Relaxed crystal structures

Ti7W(CO3)16 (P-1), relaxed in r2SCAN:
{"group": "P-1", "cell": {"a": 9.639, "b": 9.841, "c": 9.905, "alpha": 109.17, "beta": 100.98, "gamma": 100.84}, "sites": [["Ti", "1a", 0, 0, 0], ["Ti", "2i", 0.2485, 0.1289, 0.626], ["Ti", "2i", 0.2509, 0.6273, 0.1285], ["Ti", "2i", 0.4978, 0.2503, 0.2486], ["W", "1g", 0, 0.5, 0.5], ["C", "2i", 0.0372, 0.0069, 0.3202], ["C", "2i", 0.0391, 0.5072, 0.8237], ["C", "2i", 0.2119, 0.305, 0.1187], ["C", "2i", 0.2171, 0.8079, 0.6218], ["C", "2i", 0.2858, 0.9458, 0.1317], ["C", "2i", 0.29, 0.4476, 0.6317], ["C", "2i", 0.4627, 0.2444, 0.9294], ["C", "2i", 0.4635, 0.7418, 0.4308], ["O", "2i", 0.0001, 0.0316, 0.2007], ["O", "2i", 0.0018, 0.5351, 0.7045], ["O", "2i", 0.0544, 0.5867, 0.1535], ["O", "2i", 0.0556, 0.086, 0.6536], ["O", "2i", 0.0843, 0.2184, 0.0527], ["O", "2i", 0.0876, 0.7202, 0.5539], ["O", "2i", 0.164, 0.0735, 0.4082], ["O", "2i", 0.1652, 0.5753, 0.9109], ["O", "2i", 0.1939, 0.9717, 0.0379], ["O", "2i", 0.2056, 0.4806, 0.5374], ["O", "2i", 0.2427, 0.3292, 0.656], ["O", "2i", 0.247, 0.8282, 0.16], ["O", "2i", 0.2505, 0.4252, 0.0947], ["O", "2i", 0.2539, 0.9268, 0.597], ["O", "2i", 0.3039, 0.2771, 0.2107], ["O", "2i", 0.3068, 0.7783, 0.7134], ["O", "2i", 0.3346, 0.1823, 0.8434], ["O", "2i", 0.3349, 0.6793, 0.3449], ["O", "2i", 0.4138, 0.0322, 0.196], ["O", "2i", 0.4188, 0.5305, 0.7], ["O", "2i", 0.4417, 0.1698, 0.5981], ["O", "2i", 0.4423, 0.666, 0.0985], ["O", "2i", 0.4994, 0.2192, 0.0484], ["O", "2i", 0.5, 0.2828, 0.4499]]}

Ti7Nb(CO3)16 (P-1), relaxed in r2SCAN:
{"group": "P-1", "cell": {"a": 9.755, "b": 9.911, "c": 9.944, "alpha": 109.27, "beta": 101.43, "gamma": 101.16}, "sites": [["Ti", "1a", 0, 0, 0], ["Ti", "2i", 0.2509, 0.6241, 0.1233], ["Ti", "2i", 0.2537, 0.1265, 0.6261], ["Ti", "2i", 0.4949, 0.2484, 0.2475], ["Nb", "1g", 0, 0.5, 0.5], ["C", "2i", 0.0349, 0.3201, 0.0072], ["C", "2i", 0.0355, 0.8243, 0.5032], ["C", "2i", 0.2134, 0.1181, 0.3051], ["C", "2i", 0.2201, 0.6227, 0.8079], ["C", "2i", 0.2842, 0.1301, 0.9439], ["C", "2i", 0.2906, 0.6356, 0.4444], ["C", "2i", 0.4643, 0.4309, 0.7444], ["C", "2i", 0.4636, 0.9299, 0.2427], ["O", "2i", 0.0005, 0.7987, 0.9672], ["O", "2i", 0.0036, 0.2967, 0.4715], ["O", "2i", 0.0573, 0.1502, 0.5869], ["O", "2i", 0.0601, 0.6528, 0.0816], ["O", "2i", 0.0867, 0.0526, 0.2173], ["O", "2i", 0.0899, 0.5593, 0.7201], ["O", "2i", 0.1627, 0.4073, 0.0693], ["O", "2i", 0.1634, 0.9069, 0.5682], ["O", "2i", 0.1908, 0.0402, 0.9708], ["O", "2i", 0.1937, 0.5447, 0.4709], ["O", "2i", 0.2493, 0.1536, 0.8243], ["O", "2i", 0.2505, 0.0956, 0.4252], ["O", "2i", 0.2519, 0.6579, 0.3255], ["O", "2i", 0.2554, 0.5941, 0.9235], ["O", "2i", 0.3064, 0.2091, 0.2781], ["O", "2i", 0.3102, 0.712, 0.7787], ["O", "2i", 0.3366, 0.3435, 0.6802], ["O", "2i", 0.337, 0.8417, 0.1778], ["O", "2i", 0.4113, 0.1955, 0.0325], ["O", "2i", 0.416, 0.6973, 0.5327], ["O", "2i", 0.4425, 0.5958, 0.1651], ["O", "2i", 0.4427, 0.0965, 0.666], ["O", "2i", 0.4993, 0.4507, 0.2815], ["O", "2i", 0.4999, 0.0493, 0.2189]]}

Ti7Nb(CO3)16 (P-1), relaxed in r2SCANh:
{"group": "P-1", "cell": {"a": 9.741, "b": 9.874, "c": 9.902, "alpha": 109.41, "beta": 101.5, "gamma": 101.16}, "sites": [["Ti", "1a", 0, 0, 0], ["Ti", "2i", 0.2506, 0.1256, 0.6259], ["Ti", "2i", 0.2524, 0.6259, 0.1254], ["Ti", "2i", 0.4954, 0.2492, 0.2488], ["Nb", "1g", 0, 0.5, 0.5], ["C", "2i", 0.0339, 0.321, 0.0112], ["C", "2i", 0.0342, 0.8247, 0.5062], ["C", "2i", 0.2141, 0.1168, 0.305], ["C", "2i", 0.2234, 0.6184, 0.809], ["C", "2i", 0.2823, 0.1324, 0.9443], ["C", "2i", 0.2918, 0.6405, 0.4459], ["C", "2i", 0.465, 0.4309, 0.7421], ["C", "2i", 0.4656, 0.9302, 0.2402], ["O", "2i", 0.0002, 0.2022, 0.0374], ["O", "2i", 0.0052, 0.2904, 0.4636], ["O", "2i", 0.0577, 0.1501, 0.5869], ["O", "2i", 0.0619, 0.6541, 0.0788], ["O", "2i", 0.088, 0.0492, 0.2161], ["O", "2i", 0.0951, 0.5545, 0.7214], ["O", "2i", 0.1609, 0.4096, 0.0738], ["O", "2i", 0.1632, 0.9092, 0.5686], ["O", "2i", 0.1895, 0.0404, 0.9696], ["O", "2i", 0.196, 0.5502, 0.4701], ["O", "2i", 0.2465, 0.1578, 0.8258], ["O", "2i", 0.2512, 0.0954, 0.4257], ["O", "2i", 0.2556, 0.6658, 0.3271], ["O", "2i", 0.2604, 0.5915, 0.926], ["O", "2i", 0.3062, 0.208, 0.2776], ["O", "2i", 0.3141, 0.7092, 0.7809], ["O", "2i", 0.3373, 0.344, 0.6796], ["O", "2i", 0.3385, 0.8425, 0.1759], ["O", "2i", 0.409, 0.1977, 0.0332], ["O", "2i", 0.4185, 0.702, 0.5341], ["O", "2i", 0.4407, 0.0963, 0.6691], ["O", "2i", 0.4417, 0.5944, 0.1658], ["O", "2i", 0.4976, 0.4519, 0.2858], ["O", "2i", 0.4987, 0.9509, 0.785]]}

Ti7Re(CO3)16 (P-1), relaxed in r2SCAN:
{"group": "P-1", "cell": {"a": 9.622, "b": 9.843, "c": 9.881, "alpha": 109.23, "beta": 101.09, "gamma": 100.98}, "sites": [["Ti", "1a", 0, 0, 0], ["Ti", "2i", 0.2482, 0.129, 0.6281], ["Ti", "2i", 0.2492, 0.6261, 0.1262], ["Ti", "2i", 0.4995, 0.2515, 0.2501], ["Re", "1g", 0, 0.5, 0.5], ["C", "2i", 0.0358, 0.5145, 0.823], ["C", "2i", 0.0369, 0.0137, 0.3212], ["C", "2i", 0.2139, 0.3043, 0.1125], ["C", "2i", 0.2155, 0.8052, 0.6121], ["C", "2i", 0.2858, 0.9465, 0.1372], ["C", "2i", 0.287, 0.447, 0.6383], ["C", "2i", 0.4648, 0.2398, 0.9305], ["C", "2i", 0.4651, 0.7354, 0.429], ["O", "2i", 0.0005, 0.9595, 0.7973], ["O", "2i", 0.0054, 0.4514, 0.2903], ["O", "2i", 0.0554, 0.0825, 0.6553], ["O", "2i", 0.0557, 0.5824, 0.1537], ["O", "2i", 0.0865, 0.2163, 0.0451], ["O", "2i", 0.0866, 0.7182, 0.5402], ["O", "2i", 0.1634, 0.0814, 0.4108], ["O", "2i", 0.1641, 0.579, 0.9101], ["O", "2i", 0.1935, 0.9711, 0.0422], ["O", "2i", 0.2029, 0.4768, 0.5408], ["O", "2i", 0.2403, 0.3306, 0.6661], ["O", "2i", 0.2471, 0.829, 0.1658], ["O", "2i", 0.2525, 0.4239, 0.0878], ["O", "2i", 0.254, 0.9266, 0.5906], ["O", "2i", 0.3051, 0.7756, 0.7045], ["O", "2i", 0.3059, 0.278, 0.2065], ["O", "2i", 0.3358, 0.1763, 0.8446], ["O", "2i", 0.3361, 0.6731, 0.3432], ["O", "2i", 0.414, 0.034, 0.2024], ["O", "2i", 0.4167, 0.5305, 0.7052], ["O", "2i", 0.4401, 0.1747, 0.599], ["O", "2i", 0.4419, 0.6683, 0.0965], ["O", "2i", 0.4972, 0.2899, 0.4518], ["O", "2i", 0.4967, 0.7872, 0.9512]]}

Ti7Mo(CO3)16 (P-1), relaxed in r2SCAN:
{"group": "P-1", "cell": {"a": 9.637, "b": 9.834, "c": 9.891, "alpha": 109.31, "beta": 100.95, "gamma": 100.86}, "sites": [["Ti", "1a", 0, 0, 0], ["Ti", "2i", 0.2494, 0.1288, 0.6265], ["Ti", "2i", 0.2502, 0.6278, 0.1281], ["Ti", "2i", 0.4989, 0.2519, 0.2495], ["Mo", "1g", 0, 0.5, 0.5], ["C", "2i", 0.0364, 0.0112, 0.3209], ["C", "2i", 0.0377, 0.5095, 0.8234], ["C", "2i", 0.2125, 0.3049, 0.1151], ["C", "2i", 0.2178, 0.8077, 0.6176], ["C", "2i", 0.2851, 0.9467, 0.1351], ["C", "2i", 0.2907, 0.4473, 0.6358], ["C", "2i", 0.4643, 0.2399, 0.9294], ["C", "2i", 0.4639, 0.7383, 0.4303], ["O", "2i", 0.0001, 0.9632, 0.7982], ["O", "2i", 0.0022, 0.4614, 0.2942], ["O", "2i", 0.0542, 0.5866, 0.1538], ["O", "2i", 0.057, 0.0823, 0.6541], ["O", "2i", 0.0851, 0.2176, 0.0486], ["O", "2i", 0.0879, 0.7224, 0.5515], ["O", "2i", 0.1632, 0.0772, 0.4093], ["O", "2i", 0.1641, 0.5779, 0.9106], ["O", "2i", 0.1936, 0.9713, 0.0399], ["O", "2i", 0.2074, 0.4772, 0.5401], ["O", "2i", 0.2449, 0.3297, 0.6633], ["O", "2i", 0.2458, 0.8292, 0.1638], ["O", "2i", 0.2505, 0.4251, 0.0909], ["O", "2i", 0.2574, 0.9261, 0.5919], ["O", "2i", 0.3047, 0.2777, 0.2075], ["O", "2i", 0.3076, 0.7783, 0.71], ["O", "2i", 0.3352, 0.676, 0.3442], ["O", "2i", 0.3361, 0.1771, 0.8433], ["O", "2i", 0.4128, 0.0336, 0.2004], ["O", "2i", 0.4202, 0.5308, 0.7052], ["O", "2i", 0.4413, 0.6691, 0.0978], ["O", "2i", 0.4418, 0.1712, 0.5969], ["O", "2i", 0.4982, 0.7863, 0.9521], ["O", "2i", 0.4991, 0.2883, 0.4514]]}

RhTi7(CO3)16 (P-1), relaxed in r2SCAN:
{"group": "P-1", "cell": {"a": 9.565, "b": 9.783, "c": 9.825, "alpha": 109.33, "beta": 100.96, "gamma": 100.7}, "sites": [["Rh", "1a", 0, 0, 0], ["Ti", "1g", 0, 0.5, 0.5], ["Ti", "2i", 0.2453, 0.6313, 0.1293], ["Ti", "2i", 0.2495, 0.1275, 0.6282], ["Ti", "2i", 0.4973, 0.2457, 0.2488], ["C", "2i", 0.0366, 0.0177, 0.3194], ["C", "2i", 0.0381, 0.5156, 0.8214], ["C", "2i", 0.2113, 0.3024, 0.1082], ["C", "2i", 0.2136, 0.804, 0.6088], ["C", "2i", 0.2838, 0.9477, 0.1368], ["C", "2i", 0.2872, 0.4484, 0.6403], ["C", "2i", 0.4657, 0.7386, 0.4306], ["C", "2i", 0.4667, 0.2327, 0.9281], ["O", "2i", 0.0015, 0.4558, 0.2963], ["O", "2i", 0.0067, 0.9435, 0.7929], ["O", "2i", 0.0519, 0.5843, 0.1564], ["O", "2i", 0.055, 0.0822, 0.6609], ["O", "2i", 0.0821, 0.2169, 0.0337], ["O", "2i", 0.0856, 0.7162, 0.5421], ["O", "2i", 0.1628, 0.0855, 0.4087], ["O", "2i", 0.1644, 0.585, 0.9113], ["O", "2i", 0.1951, 0.4722, 0.5436], ["O", "2i", 0.2079, 0.9811, 0.0376], ["O", "2i", 0.2331, 0.8328, 0.1673], ["O", "2i", 0.2468, 0.3309, 0.6702], ["O", "2i", 0.2499, 0.426, 0.089], ["O", "2i", 0.2511, 0.9235, 0.582], ["O", "2i", 0.3012, 0.2729, 0.2017], ["O", "2i", 0.3067, 0.7787, 0.7031], ["O", "2i", 0.3357, 0.6769, 0.3462], ["O", "2i", 0.3366, 0.1707, 0.843], ["O", "2i", 0.4161, 0.0283, 0.2065], ["O", "2i", 0.4157, 0.5351, 0.7057], ["O", "2i", 0.4389, 0.6779, 0.1012], ["O", "2i", 0.4412, 0.1682, 0.5964], ["O", "2i", 0.4933, 0.2906, 0.4523], ["O", "2i", 0.4953, 0.7933, 0.9525]]}

AuTi7(CO3)16 (P-1), relaxed in r2SCAN:
{"group": "P-1", "cell": {"a": 9.664, "b": 9.669, "c": 9.773, "alpha": 100.19, "beta": 102.37, "gamma": 108.18}, "sites": [["Au", "1a", 0, 0, 0], ["Ti", "1e", 0.5, 0.5, 0], ["Ti", "2i", 0.1284, 0.6346, 0.2494], ["Ti", "2i", 0.2468, 0.2425, 0.5011], ["Ti", "2i", 0.3953, 0.8795, 0.7582], ["C", "2i", 0.0791, 0.7378, 0.5466], ["C", "2i", 0.094, 0.9463, 0.2863], ["C", "2i", 0.1829, 0.5404, 0.9556], ["C", "2i", 0.186, 0.3318, 0.2192], ["C", "2i", 0.3015, 0.9464, 0.0259], ["C", "2i", 0.3444, 0.1898, 0.7991], ["C", "2i", 0.4087, 0.5532, 0.7073], ["C", "2i", 0.4385, 0.8001, 0.4578], ["O", "2i", 0.0257, 0.0161, 0.2112], ["O", "2i", 0.0503, 0.2467, 0.4787], ["O", "2i", 0.0851, 0.8147, 0.2291], ["O", "2i", 0.0938, 0.4799, 0.8277], ["O", "2i", 0.1098, 0.662, 0.444], ["O", "2i", 0.1377, 0.2673, 0.086], ["O", "2i", 0.1442, 0.6118, 0.0548], ["O", "2i", 0.1599, 0.9154, 0.9644], ["O", "2i", 0.1642, 0.0151, 0.4189], ["O", "2i", 0.171, 0.7938, 0.6726], ["O", "2i", 0.1732, 0.4599, 0.2646], ["O", "2i", 0.2522, 0.2786, 0.3141], ["O", "2i", 0.2566, 0.2117, 0.6939], ["O", "2i", 0.3159, 0.5352, 0.9852], ["O", "2i", 0.332, 0.4659, 0.5832], ["O", "2i", 0.3452, 0.7598, 0.3318], ["O", "2i", 0.3642, 0.8769, 0.9477], ["O", "2i", 0.3747, 0.0318, 0.1515], ["O", "2i", 0.3831, 0.0744, 0.778], ["O", "2i", 0.3913, 0.2791, 0.9254], ["O", "2i", 0.408, 0.6872, 0.7388], ["O", "2i", 0.419, 0.8796, 0.5662], ["O", "2i", 0.4451, 0.2373, 0.5247], ["O", "2i", 0.4903, 0.5125, 0.8021]]}

Ti(CO3)2 (P21/c), no spin, relaxed in r2SCAN:
{"group": "P2_1/c", "cell": {"a": 4.716, "b": 5.265, "c": 9.319, "beta": 120.34}, "sites": [["Ti", "2a", 0, 0, 0], ["C", "4e", 0.3386, 0.2465, 0.8387], ["O", "4e", 0.0973, 0.1936, 0.1962], ["O", "4e", 0.2881, 0.2131, 0.9603], ["O", "4e", 0.3739, 0.7235, 0.6402]]}

Ti7Ta(CO3)16 (P-1), relaxed in r2SCAN:
{"group": "P-1", "cell": {"a": 9.754, "b": 9.917, "c": 9.937, "alpha": 109.28, "beta": 101.39, "gamma": 101.2}, "sites": [["Ti", "1a", 0, 0, 0], ["Ti", "2i", 0.2503, 0.6236, 0.1231], ["Ti", "2i", 0.2544, 0.1268, 0.6262], ["Ti", "2i", 0.4951, 0.2479, 0.2471], ["Ta", "1g", 0, 0.5, 0.5], ["C", "2i", 0.035, 0.3198, 0.0068], ["C", "2i", 0.0355, 0.8242, 0.5037], ["C", "2i", 0.2138, 0.1176, 0.3052], ["C", "2i", 0.2193, 0.6232, 0.8075], ["C", "2i", 0.2844, 0.1303, 0.9439], ["C", "2i", 0.2892, 0.6344, 0.444], ["C", "2i", 0.4634, 0.9295, 0.2424], ["C", "2i", 0.4641, 0.4308, 0.7436], ["O", "2i", 0.0007, 0.7987, 0.9674], ["O", "2i", 0.0033, 0.2978, 0.4715], ["O", "2i", 0.0574, 0.1506, 0.5862], ["O", "2i", 0.0597, 0.6528, 0.0818], ["O", "2i", 0.0869, 0.0531, 0.2175], ["O", "2i", 0.0886, 0.5594, 0.7188], ["O", "2i", 0.163, 0.4068, 0.0688], ["O", "2i", 0.1632, 0.9065, 0.569], ["O", "2i", 0.1911, 0.0405, 0.971], ["O", "2i", 0.1934, 0.5417, 0.471], ["O", "2i", 0.2488, 0.6567, 0.3257], ["O", "2i", 0.2495, 0.1541, 0.8244], ["O", "2i", 0.2509, 0.0942, 0.4247], ["O", "2i", 0.2542, 0.5931, 0.9219], ["O", "2i", 0.3072, 0.2088, 0.2785], ["O", "2i", 0.3085, 0.7134, 0.7787], ["O", "2i", 0.3363, 0.343, 0.6795], ["O", "2i", 0.337, 0.8411, 0.1775], ["O", "2i", 0.4117, 0.1956, 0.0324], ["O", "2i", 0.4143, 0.6969, 0.5322], ["O", "2i", 0.4421, 0.5961, 0.1669], ["O", "2i", 0.4427, 0.0965, 0.6659], ["O", "2i", 0.4992, 0.5498, 0.7185], ["O", "2i", 0.4997, 0.0488, 0.2185]]}
